Relaxed surfaces of InVO4 (Cmcm)

Miller indices refer to the conventional cell with roughly a = 5.8 Å, b = 8.6 Å, c = 6.6 Å. A slab's termination, or an adsorbate's site, needn't be the most stable one. Unless it was free, the lattice is the bulk crystal's, which may come from another functional.

A (011) slab (8 In, 32 O and 8 V atoms), relaxed in r2SCAN:
48
Lattice="5.7448 0 0 0 10.8077 0 0 0 24.7803" pbc="T T F"
O 0 4.956 7.124
O 0 10.508 7.338
O 1.388 2.222 7.352
O 4.357 2.222 7.352
V 0 1.391 7.868
In 2.872 3.106 8.473
In 0 8.978 8.611
V 0 5.288 8.664
O 0 7.009 8.877
O 1.508 4.582 9.37
O 4.237 4.582 9.37
O 0 1.439 9.553
O 2.872 7.347 9.939
O 1.411 9.716 10.012
O 4.334 9.716 10.012
O 2.872 1.761 10.128
V 2.872 8.892 10.554
In 2.872 5.403 10.841
In 0 0.172 11.183
V 2.872 1.999 11.77
O 2.872 3.63 12.054
O 2.872 8.875 12.208
O 1.467 6.189 12.34
O 4.277 6.189 12.34
O 1.405 1.258 12.44
O 4.34 1.258 12.44
O 0 9.379 12.572
O 0 3.816 12.726
V 0 5.447 13.011
In 2.872 7.274 13.598
In 0 2.043 13.939
V 0 9.362 14.226
O 0 5.686 14.652
O 0 0.1 14.841
O 1.462 8.538 14.768
O 4.283 8.538 14.768
O 2.872 6.008 15.227
O 1.364 2.865 15.411
O 4.381 2.865 15.411
O 2.872 0.437 15.903
V 2.872 2.159 16.117
In 2.872 9.277 16.17
In 0 4.341 16.307
V 2.872 6.056 16.913
O 1.485 5.225 17.428
O 4.26 5.225 17.428
O 2.872 7.746 17.443
O 2.872 2.49 17.656

A (112) slab (8 In, 32 O and 8 V atoms), relaxed in r2SCAN with the first 22 atoms held:
48
Lattice="5.1395 0 0 -1.2818 11.6158 0 0 0 24.5855" pbc="T T F"
O 0.956 0.098 10.162
O 2.534 5.711 10.298
O 1.753 3.043 10.504
V 1.314 11.16 10.548
In 0 1.9 10.93
In 1.929 7.708 10.93
V 2.544 4.257 11.312
O 3.387 0.758 11.357
O 1.324 9.706 11.563
O 4.183 3.703 11.698
O 0.176 6.913 11.855
O 1.753 4.596 12.73
O 2.885 7.806 12.887
O 0.605 1.804 13.023
O 3.682 10.752 13.229
V -0.615 7.252 13.273
In 0 3.801 13.655
In 1.929 9.609 13.655
V 0.615 0.349 14.037
O 0.176 8.466 14.082
O -0.605 5.798 14.288
O 0.973 11.412 14.423
O -0.03 1.529 6.992
O 3.266 3.956 7.171
O 3.611 6.987 7.623
V 4.608 3.097 7.727
O -0.507 9.646 7.701
O 0.657 4.298 7.924
In 2.216 5.57 8.187
In -1.225 11.488 8.158
V -0.638 8.119 8.529
O 0.942 7.437 8.936
O 2.097 10.924 9.082
O 4.161 2.488 9.229
O 3.677 8.421 9.949
O 3.391 3.088 14.637
O 2.907 9.021 15.356
O 4.971 0.586 15.504
O 0.987 4.072 15.649
V 2.566 3.39 16.056
In 3.154 0.022 16.427
In -0.287 5.939 16.398
O 1.272 7.212 16.662
O 2.436 1.864 16.885
V 2.46 8.412 16.859
O 3.457 4.522 16.963
O 3.802 7.553 17.414
O 1.959 9.98 17.594

A (010) slab (6 In, 24 O and 6 V atoms), relaxed in r2SCAN:
36
Lattice="5.7448 0 0 0 6.6446 0 0 0 27.3457" pbc="T T F"
O 1.494 4.918 7.411
O 4.251 4.918 7.411
V 2.872 4.921 8.396
In 0 4.853 8.759
O 0 2.944 9.535
O 2.872 3.574 9.454
O 2.872 6.266 9.453
O 0 0.092 9.619
V 0 1.542 10.443
O 1.459 1.568 11.411
O 4.286 1.568 11.411
In 2.872 3.235 11.511
In 2.872 6.537 11.513
O 1.448 4.883 11.742
O 4.296 4.883 11.742
V 0 4.884 12.769
O 2.872 0.2 13.629
O 2.872 2.923 13.632
O 0 3.523 13.716
O 0 6.246 13.714
V 2.872 1.562 14.577
O 1.424 1.56 15.603
O 4.321 1.56 15.603
In 0 3.215 15.833
In 0 6.557 15.835
O 1.413 4.89 15.935
O 4.331 4.89 15.935
V 2.872 4.865 16.903
O 2.872 3.414 17.727
O 2.872 6.266 17.811
O 0 0.252 17.892
O 0 2.944 17.893
In 2.872 1.531 18.587
V 0 1.599 18.95
O 1.378 1.595 19.935
O 4.366 1.595 19.935
